Relaxed surfaces of LuNiSn (Pnma)

Miller indices refer to the conventional cell with roughly a = 6.9 Å, b = 4.4 Å, c = 7.6 Å. A slab's termination, or an adsorbate's site, needn't be the most stable one. Unless it was free, the lattice is the bulk crystal's, which may come from another functional.

A (101) slab with H added as an adsorbate (HLu16Ni16Sn16), relaxed in RPBE with the first 24 atoms held:
49
Lattice="8.9024 0 0 0 10.4676 0 0 0 23.7011" pbc="T T F"
Sn 3.338 2.34 6.421
Sn 7.79 2.34 6.421
Lu 3.338 9.652 6.588
Lu 7.79 9.652 6.588
Lu 1.113 4.443 6.652
Lu 5.564 4.443 6.652
Ni 1.113 7.699 6.917
Ni 5.564 7.699 6.917
Sn 3.338 6.561 7.16
Sn 7.79 6.561 7.16
Ni 1.113 1.411 7.382
Ni 5.564 1.411 7.382
Ni 3.338 4.327 8.604
Ni 7.79 4.327 8.604
Sn 1.113 9.585 8.646
Sn 5.564 9.585 8.646
Lu 3.338 1.15 9.468
Lu 7.79 1.15 9.468
Sn 1.113 3.288 9.489
Sn 5.564 3.288 9.489
Lu 1.113 6.455 9.531
Lu 5.564 6.455 9.531
Ni 3.338 8.535 9.474
Ni 7.79 8.535 9.474
Ni 1.094 1.935 11.736
Ni 5.583 1.935 11.736
Lu 3.338 4.013 11.653
Lu 7.79 4.001 11.668
Sn 3.338 7.18 11.708
Sn 7.79 7.179 11.707
Lu 1.113 9.328 11.736
Lu 5.563 9.328 11.736
Sn 3.338 0.91 12.497
Sn 7.79 0.863 12.624
Ni 1.119 6.124 12.586
Ni 5.557 6.124 12.586
Ni 7.79 9.006 13.808
Ni 3.338 9.055 13.758
Sn 1.133 3.874 13.974
Sn 5.544 3.874 13.974
Ni 7.79 2.788 14.297
Ni 3.338 2.693 14.502
Lu 3.338 5.975 14.547
Lu 7.79 5.993 14.535
Lu 1.225 0.823 14.662
Lu 5.452 0.823 14.662
Sn 1.127 8.111 14.757
Sn 5.55 8.111 14.757
H 3.338 1.526 15.602
